Relaxed structures from a DFT study of these cases:
- TiCl4 adsorbed on a full inhibitor layer of aniline (bound by aniline + OH* → C6H6N* + H2O; 2.7 per nm²) on amorphous TiO2 with 4.1 OH per nm²
- the reaction O-H* + TiCl4 → O-TiCl3* + HCl at a full inhibitor layer of aniline (bound by aniline + OH* → C6H6N* + H2O; 2.7 per nm²) on amorphous TiO2 with 4.1 OH per nm²
- the reaction [C6H6N]* + TiCl4 → Cl* + [C6H6N]TiCl3 at a full inhibitor layer of aniline (bound by aniline + OH* → C6H6N* + H2O; 2.7 per nm²) on amorphous TiO2 with 4.1 OH per nm²
- TiCl4 adsorbed on a full inhibitor layer of aniline (bound by aniline + OH* → C6H6N* + H2O; 2.7 per nm²), less one molecule per cell, on amorphous TiO2 with 4.1 OH per nm²
- the reaction O-H* + TiCl4 → O-TiCl3* + HCl at a full inhibitor layer of aniline (bound by aniline + OH* → C6H6N* + H2O; 2.7 per nm²), less one molecule per cell, on amorphous TiO2 with 4.1 OH per nm²
- the reaction [C6H6N]* + TiCl4 → Cl* + [C6H6N]TiCl3 at a full inhibitor layer of aniline (bound by aniline + OH* → C6H6N* + H2O; 2.7 per nm²), less one molecule per cell, on amorphous TiO2 with 4.1 OH per nm²

They can include metastable forms and reference structures, such as a clean host or a free molecule. Learned potentials proposed many of the starting structures, and made any amorphous part.

A slab (C18Cl4H21N3O72Ti37), relaxed in r2SCAN+rVV10 with the first 47 atoms held:
155
Lattice="13 0 0 -6.5 11.2583 0 0 0 27.5" pbc="T T F"
O 7.145 3.862 6
O -3.152 5.491 6.403
O 4.19 3.112 6.476
O 3.922 0.177 6.751
Ti 8.773 4.061 6.781
O -2.293 8.465 6.923
O 9.6 2.466 7.042
Ti 5.65 3.967 7.069
Ti -2.344 6.75 7.476
Ti 3.905 1.723 7.724
O 5.365 5.664 7.66
Ti -2.189 10.043 7.885
O -0.652 6.258 7.987
Ti 9.406 1.253 8.396
O 8.118 4.448 8.43
O 4.618 8.38 8.356
O 4.009 11.092 8.418
O 5.609 2.754 8.466
O 7.615 0.843 8.588
O 2.293 1.978 8.579
O -0.467 9.516 8.633
O -3.709 9.711 8.83
Ti 5.281 6.845 9.042
O 4.681 0.531 9.054
O -3.212 6.684 9.059
O 7.301 7.459 9.077
O 1.489 4.777 9.332
O 6.505 10.214 9.357
Ti 4.756 9.804 9.48
Ti 6.247 1.338 9.596
Ti 8.244 5.801 9.605
Ti 0.101 5.889 9.558
Ti -5.105 9.102 9.731
O 9.809 2.031 9.945
O 3.756 6.204 9.909
Ti 1.299 1.832 10.098
Ti 0.307 9.35 10.187
O 2.165 9.78 10.227
O -0.526 1.768 10.281
O 6.402 5.481 10.282
O 0.693 7.411 10.531
Ti 2.87 4.807 10.566
O -1.097 5.112 10.661
O 4.293 3.589 10.766
O 5.373 8.192 10.752
O -0.17 11.157 10.923
O 1.778 0.325 10.963
O 6.78 2.577 11.083
Ti 10.991 1.433 11.2
O 8.907 5.049 11.161
O 1.81 3.081 11.338
O -1.381 8.981 11.289
O 4.388 10.741 11.264
Ti 5.796 4.263 11.448
O -4.38 8.748 11.415
Ti -2.452 4.965 11.843
Ti 2.675 10.147 11.954
O 1.957 5.527 12.094
O 8.771 0.732 12.166
O 10.69 3.066 12.153
O 4.658 5.613 12.322
Ti 1.526 7.302 12.266
O 3.128 8.155 12.317
Ti -2.848 8.581 12.329
Ti 5.057 7.531 12.376
O 0.943 9.342 12.427
O -2.454 6.771 12.542
Ti 2.157 0.059 12.73
Ti 7.442 1.836 12.684
Ti -0.733 10.379 12.657
O -2.686 10.564 12.796
O 6.777 6.977 13.001
O 11.967 1.211 13.105
Ti 1.836 3.365 13.212
O 6.227 3.898 13.34
O 6.239 0.728 13.46
O 5.463 8.981 13.511
O 2.097 1.618 13.596
O -5.556 10.301 13.593
O -2.231 4.775 13.808
O 0.483 6.86 13.827
Ti -1.489 3.025 13.879
O 0.232 3.709 13.934
O -1.079 9.074 14.004
O 3.517 10.52 13.991
Ti 5.479 10.844 13.951
O 8.324 2.683 14.101
Ti 4.672 5.007 14.146
H 0.468 5.923 14.087
O -3.813 8.183 14.056
Ti 7.266 8.313 14.072
O 3.194 4 14.229
Ti -2.992 6.45 14.42
O 4.174 6.737 14.537
O 8.473 5.641 14.931
H 7.079 0.407 14.967
Ti 7.371 4.231 15.027
O 10.711 2.408 15.345
Ti -0.164 8.163 15.278
O 1.398 9.053 15.345
O 7.898 0.412 15.497
O 5.818 4.958 15.615
Ti 2.799 10.152 15.62
O -1.798 6.954 15.656
O 6.639 7.927 15.734
H 3.01 0.905 15.789
Ti 8.976 1.961 15.796
H 0.258 2.298 15.758
N 5.907 10.997 15.783
H -2.853 9.78 15.89
Ti 4.909 7.407 16.106
H 5.725 10.044 16.111
O 3.985 8.959 16.34
C 3.864 0.603 16.381
C -2.287 10.52 16.443
O 8.015 3.272 16.499
C 0.49 1.75 16.658
C 0.122 0.405 16.776
Cl 0.75 6.33 16.81
O 9.739 0.419 16.883
H 4.304 2.608 17.038
H 10.67 0.488 17.134
C 4.587 1.562 17.085
N -0.71 8.786 17.183
C -1.181 10.125 17.201
H 1.437 3.43 17.565
C 1.172 2.385 17.681
Cl -2.145 4.691 17.693
N 4.427 6.465 17.693
Ti -1.663 6.89 17.682
H 0.124 8.74 17.763
C 5.662 1.165 17.872
H 7.036 6.03 17.926
H 3.434 6.585 17.889
C -6.021 10.966 17.943
C -0.476 11.086 17.933
Cl -3.671 7.787 17.952
H 6.725 9.914 18.034
H 6.222 1.904 18.433
H 0.378 10.781 18.531
C 6.423 5.436 18.595
C 5.029 5.579 18.573
C 1.52 1.689 18.834
C 1.178 0.347 18.954
H 8.103 4.466 19.482
C 7.023 4.558 19.482
C 4.257 4.823 19.468
H 3.177 4.935 19.46
H 2.066 2.187 19.626
Cl -0.838 7.078 19.75
H -5.036 11.045 19.836
C 6.252 3.812 20.37
C 4.868 3.95 20.355
H 4.258 3.376 21.043
H 6.724 3.133 21.07

A slab (C18Cl4H21N3O72Ti37), relaxed in r2SCAN+rVV10 with the first 47 atoms held:
155
Lattice="13 0 0 -6.5 11.2583 0 0 0 27.5" pbc="T T F"
O 7.145 3.862 6
O -3.152 5.491 6.403
O 4.19 3.112 6.476
O 3.922 0.177 6.751
Ti 8.773 4.061 6.781
O -2.293 8.465 6.923
O 9.6 2.466 7.042
Ti 5.65 3.967 7.069
Ti -2.344 6.75 7.476
Ti 3.905 1.723 7.724
O 5.365 5.664 7.66
Ti -2.189 10.043 7.885
O -0.652 6.258 7.987
Ti 9.406 1.253 8.396
O 8.118 4.448 8.43
O 4.618 8.38 8.356
O 4.009 11.092 8.418
O 5.609 2.754 8.466
O 7.615 0.843 8.588
O 2.293 1.978 8.579
O -0.467 9.516 8.633
O -3.709 9.711 8.83
Ti 5.281 6.845 9.042
O 4.681 0.531 9.054
O -3.212 6.684 9.059
O 7.301 7.459 9.077
O 1.489 4.777 9.332
O 6.505 10.214 9.357
Ti 4.756 9.804 9.48
Ti 6.247 1.338 9.596
Ti 8.244 5.801 9.605
Ti 0.101 5.889 9.558
Ti -5.105 9.102 9.731
O 9.809 2.031 9.945
O 3.756 6.204 9.909
Ti 1.299 1.832 10.098
Ti 0.307 9.35 10.187
O 2.165 9.78 10.227
O -0.526 1.768 10.281
O 6.402 5.481 10.282
O 0.693 7.411 10.531
Ti 2.87 4.807 10.566
O -1.097 5.112 10.661
O 4.293 3.589 10.766
O 5.373 8.192 10.752
O -0.17 11.157 10.923
O 1.778 0.325 10.963
O 6.781 2.576 11.078
Ti 10.991 1.438 11.203
O 8.911 5.047 11.159
O 1.811 3.085 11.329
O -1.384 8.981 11.287
O 4.389 10.743 11.269
Ti 5.798 4.261 11.447
O -4.377 8.746 11.413
Ti -2.45 4.965 11.847
Ti 2.67 10.156 11.955
O 1.959 5.524 12.097
O 8.767 0.738 12.165
O 10.693 3.067 12.162
O 4.663 5.609 12.328
Ti 1.526 7.303 12.266
O 3.127 8.152 12.321
Ti -2.848 8.581 12.333
Ti 5.056 7.525 12.373
O 0.94 9.343 12.425
O -2.457 6.77 12.548
Ti 2.154 0.064 12.73
Ti 7.439 1.849 12.689
Ti -0.736 10.385 12.651
O -2.688 10.57 12.793
O 6.779 6.981 13.003
O 11.965 1.214 13.113
Ti 1.836 3.385 13.199
O 6.248 3.889 13.328
O 6.241 0.732 13.458
O 5.454 8.976 13.514
O 2.088 1.631 13.583
O -5.561 10.302 13.587
O -2.241 4.772 13.817
O 0.477 6.859 13.82
Ti -1.486 3.027 13.893
O 0.233 3.725 13.924
Ti 5.471 10.836 13.939
O -1.09 9.075 13.996
O 3.507 10.518 13.988
O 8.329 2.672 14.116
H 0.457 5.92 14.076
O -3.82 8.184 14.058
Ti 7.26 8.314 14.079
O 3.193 4.002 14.229
Ti 4.681 4.994 14.155
Ti -2.999 6.451 14.426
O 4.191 6.723 14.552
H 7.09 0.412 14.942
O 8.463 5.648 14.943
Ti 7.385 4.217 15.034
Ti -0.173 8.168 15.27
O 1.394 9.054 15.32
O 10.714 2.404 15.359
O 7.89 0.412 15.503
H 0.557 2.089 15.541
O 5.814 4.888 15.622
Ti 2.783 10.158 15.619
O -1.8 6.959 15.655
O 6.624 7.928 15.739
H 2.935 0.891 15.811
Ti 8.984 1.954 15.818
N 5.86 10.979 15.778
H -2.857 9.784 15.854
Ti 4.893 7.425 16.118
H 5.647 10.048 16.142
C 3.788 0.597 16.41
O 3.952 8.96 16.368
C -2.321 10.525 16.436
O 8.035 3.273 16.514
C 0.452 1.75 16.561
C -0.119 0.497 16.805
Cl 0.751 6.352 16.808
O 9.697 0.413 16.92
C 4.474 1.558 17.147
H 4.162 2.596 17.125
N -0.716 8.812 17.165
C -1.213 10.141 17.197
H 10.597 0.479 17.276
H 1.341 3.502 17.393
C 0.916 2.528 17.605
Cl -2.144 4.71 17.702
N 4.449 6.451 17.694
Ti -1.656 6.907 17.685
H 0.115 8.773 17.749
C 5.558 1.174 17.929
H 7.073 6.116 17.857
H 3.455 6.536 17.91
Cl -3.658 7.807 17.961
C -0.539 11.105 17.955
C 12.82 0.025 18.127
H 5.908 10.298 18.325
H 6.093 1.913 18.513
C 6.503 5.509 18.553
C 5.105 5.596 18.567
H 0.317 10.808 18.554
C 0.837 2.064 18.915
C 0.298 0.808 19.168
H 8.244 4.623 19.408
C 7.162 4.671 19.437
C 4.387 4.817 19.485
H 3.303 4.881 19.501
H 1.2 2.676 19.732
Cl -0.815 7.102 19.746
H 0.251 0.429 20.182
C 6.445 3.906 20.352
C 5.055 3.983 20.368
H 6.963 3.259 21.049
H 4.487 3.389 21.074

A slab (C18H21N3O72Ti36), relaxed in r2SCAN+rVV10 with the first 47 atoms held:
150
Lattice="13 0 0 -6.5 11.2583 0 0 0 30" pbc="T T F"
O 7.145 3.862 6
O -3.152 5.491 6.403
O 4.19 3.112 6.476
O 3.922 0.177 6.751
Ti 8.773 4.061 6.781
O -2.293 8.465 6.923
O 9.6 2.466 7.042
Ti 5.65 3.967 7.07
Ti -2.344 6.75 7.475
Ti 3.905 1.723 7.724
O 5.365 5.664 7.66
Ti -2.189 10.043 7.885
O -0.652 6.258 7.987
Ti 9.406 1.253 8.396
O 8.118 4.448 8.43
O 4.618 8.38 8.356
O 4.009 11.092 8.418
O 5.609 2.754 8.466
O 7.615 0.843 8.588
O 2.293 1.978 8.579
O -0.467 9.516 8.633
O -3.709 9.711 8.83
Ti 5.281 6.845 9.042
O 4.681 0.531 9.054
O -3.212 6.684 9.059
O 7.301 7.459 9.077
O 1.489 4.777 9.332
O 6.505 10.214 9.357
Ti 4.756 9.804 9.48
Ti 6.247 1.338 9.596
Ti 8.244 5.801 9.605
Ti 0.101 5.889 9.558
Ti -5.105 9.102 9.731
O 9.809 2.031 9.945
O 3.756 6.204 9.909
Ti 1.299 1.832 10.098
Ti 0.307 9.35 10.187
O 2.165 9.78 10.227
O -0.526 1.768 10.281
O 6.402 5.481 10.282
O 0.693 7.411 10.531
Ti 2.87 4.807 10.566
O -1.097 5.112 10.661
O 4.293 3.589 10.766
O 5.373 8.192 10.752
O -0.17 11.157 10.923
O 1.778 0.325 10.963
O 6.787 2.573 11.064
Ti 10.989 1.423 11.198
O 8.902 5.04 11.157
O 1.808 3.084 11.335
O -1.389 8.986 11.273
O 4.387 10.726 11.281
Ti 5.808 4.255 11.442
O -4.372 8.747 11.419
Ti -2.455 4.95 11.837
Ti 2.656 10.15 11.969
O 10.705 3.05 12.144
O 1.958 5.517 12.104
O 8.761 0.735 12.165
Ti 1.51 7.298 12.3
O 3.12 8.132 12.347
Ti -2.833 8.578 12.338
O 4.689 5.595 12.359
Ti 5.059 7.512 12.365
O 0.927 9.364 12.44
O -2.433 6.762 12.54
Ti -0.753 10.437 12.604
Ti 2.13 0.069 12.729
Ti 7.444 1.869 12.69
O -2.707 10.612 12.735
O 6.8 6.988 12.991
O 11.933 1.186 13.118
Ti 1.851 3.39 13.202
O 6.324 3.874 13.311
O 6.222 0.77 13.434
O 5.427 8.933 13.541
O 2.117 1.639 13.576
O -5.606 10.306 13.58
O -2.258 4.732 13.79
Ti -1.477 2.992 13.884
O 0.235 3.688 13.941
O 0.513 6.919 13.876
O -1.193 9.146 13.943
Ti 5.408 10.793 13.942
H 0.282 5.984 13.998
O 3.449 10.459 14.013
O 8.383 2.636 14.127
O -3.797 8.166 14.071
Ti 7.291 8.326 14.055
O 3.236 3.983 14.223
Ti 4.74 4.955 14.181
Ti -2.935 6.425 14.43
O 4.242 6.652 14.649
H 7.019 0.416 15.043
O 8.52 5.625 15.018
Ti 7.47 4.181 15.054
Ti -0.478 8.273 15.314
O 10.774 2.406 15.4
H -2.194 11.021 15.354
O 7.867 0.371 15.518
O 1.304 8.906 15.492
H 0.571 2.066 15.62
O 5.867 4.76 15.649
O -1.618 6.785 15.559
Ti 2.643 10.047 15.628
H 4.435 2.194 15.729
O 6.689 7.937 15.734
Ti 9.039 1.891 15.803
N 5.848 10.953 15.775
Ti 4.967 7.478 16.133
C 4.797 0.152 16.237
H 5.456 10.09 16.164
O 3.96 8.954 16.373
C 0.839 1.485 16.488
C 4.871 1.52 16.459
O 8.168 3.238 16.53
C 0.27 0.221 16.675
O 9.735 0.337 16.869
N -1.183 9.142 16.885
H 10.687 0.353 17.04
H 2.192 2.959 17.234
C -1.17 10.507 17.166
C 1.746 1.986 17.406
C 5.457 2.019 17.617
H 7.357 6.206 17.61
H -1.249 8.57 17.722
H 5.529 3.086 17.785
N 4.743 6.611 17.831
C -5.871 10.735 17.811
H 6.702 9.748 17.959
H 3.817 6.765 18.22
C -0.611 11.015 18.348
C 6.896 5.68 18.439
C 2.103 1.244 18.527
C 5.95 1.125 18.564
C 5.519 5.818 18.662
C -4.961 11.247 18.723
H 8.722 4.776 19.071
H -0.202 10.325 19.079
H 2.833 1.632 19.226
C 7.662 4.881 19.272
H 6.4 1.507 19.474
H -4.686 10.655 19.588
C 4.944 5.143 19.75
H 3.878 5.239 19.931
C 7.087 4.215 20.349
C 5.723 4.354 20.583
H 7.695 3.596 20.998
H 5.259 3.842 21.417
